Relaxed structures: Fd-3m Si(100) on Fm-3m PbSe(100)

5 cells of Si(100) on 4 of PbSe(100), with [031] along [011]; the film is strained by +1.2% and +1.2% in the plane and −1.0% along its normal. The learned potential PET-MAD placed the film on the substrate, for up to three pairs of terminations. DFT then relaxed up to 6 Å on each side of the interface, with the rest of the substrate held and the rest of the film rigid, and the same atoms of each slab alone.

The strained slab of Fd-3m Si(100) alone (H10Si85), relaxed in r2SCAN+rVV10:
95
Lattice="8.6904 0 0 0 8.6904 0 0 0 35.84" pbc="T T F"
Si 3.848 7.234 6.549
Si 7.24 0.188 6.558
Si 7.719 4.858 6.59
Si 0.555 1.186 7.117
Si 5.739 3.859 7.156
Si 3.965 5.248 7.805
Si 7.498 6.881 7.817
Si 2.268 8.437 7.831
Si 5.89 1.62 7.872
Si 0.398 3.412 7.853
Si 4.021 0.786 9.121
Si 2.258 4.231 9.123
Si 5.749 6.101 9.212
Si 0.553 7.606 9.245
Si 7.5 2.507 9.364
Si 3.136 2.512 10.509
Si 8.382 0.699 10.586
Si 6.598 4.311 10.585
Si 1.439 5.913 10.584
Si 4.843 7.783 10.572
Si 1.403 1.639 11.914
Si 4.879 3.377 11.914
Si 8.355 5.115 11.914
Si 3.141 6.853 11.914
Si 6.617 8.591 11.914
Si 5.748 1.639 13.258
Si 0.534 3.377 13.258
Si 4.01 5.115 13.258
Si 7.486 6.853 13.258
Si 2.272 8.591 13.258
Si 4.01 0.77 14.603
Si 7.486 2.508 14.603
Si 2.272 4.246 14.603
Si 5.748 5.984 14.603
Si 0.534 7.722 14.603
Si 8.355 0.77 15.947
Si 3.141 2.508 15.947
Si 6.617 4.246 15.947
Si 1.403 5.984 15.947
Si 4.879 7.722 15.947
Si 1.403 1.639 17.291
Si 4.879 3.377 17.291
Si 8.355 5.115 17.291
Si 3.141 6.853 17.291
Si 6.617 8.591 17.291
Si 5.748 1.639 18.635
Si 0.534 3.377 18.635
Si 4.01 5.115 18.635
Si 7.486 6.853 18.635
Si 2.272 8.591 18.635
Si 4.01 0.77 19.979
Si 7.486 2.508 19.979
Si 2.272 4.246 19.979
Si 5.748 5.984 19.979
Si 0.534 7.722 19.979
Si 8.355 0.77 21.323
Si 3.141 2.508 21.323
Si 6.617 4.246 21.323
Si 1.403 5.984 21.323
Si 4.879 7.722 21.323
Si 1.403 1.639 22.668
Si 4.879 3.377 22.668
Si 8.355 5.115 22.668
Si 3.141 6.853 22.668
Si 6.617 8.591 22.668
Si 5.75 1.639 24.008
Si 0.536 3.377 24.008
Si 4.012 5.115 24.008
Si 7.488 6.853 24.008
Si 2.274 8.591 24.008
Si 4.022 0.749 25.351
Si 7.498 2.487 25.351
Si 2.284 4.225 25.351
Si 5.76 5.963 25.351
Si 0.546 7.701 25.351
Si 8.368 0.746 26.694
Si 3.154 2.484 26.694
Si 6.63 4.222 26.694
Si 1.416 5.96 26.694
Si 4.892 7.698 26.694
Si 6.488 0.163 27.973
Si 1.273 1.901 27.973
Si 4.75 3.639 27.973
Si 8.226 5.377 27.973
Si 3.011 7.115 27.973
H 5.829 1.47 28.216
H 0.615 3.209 28.216
H 4.091 4.947 28.216
H 7.567 6.685 28.216
H 2.353 8.423 28.216
H 1.539 1.377 29.337
H 5.015 3.115 29.337
H 8.492 4.853 29.337
H 3.277 6.591 29.337
H 6.753 8.329 29.337
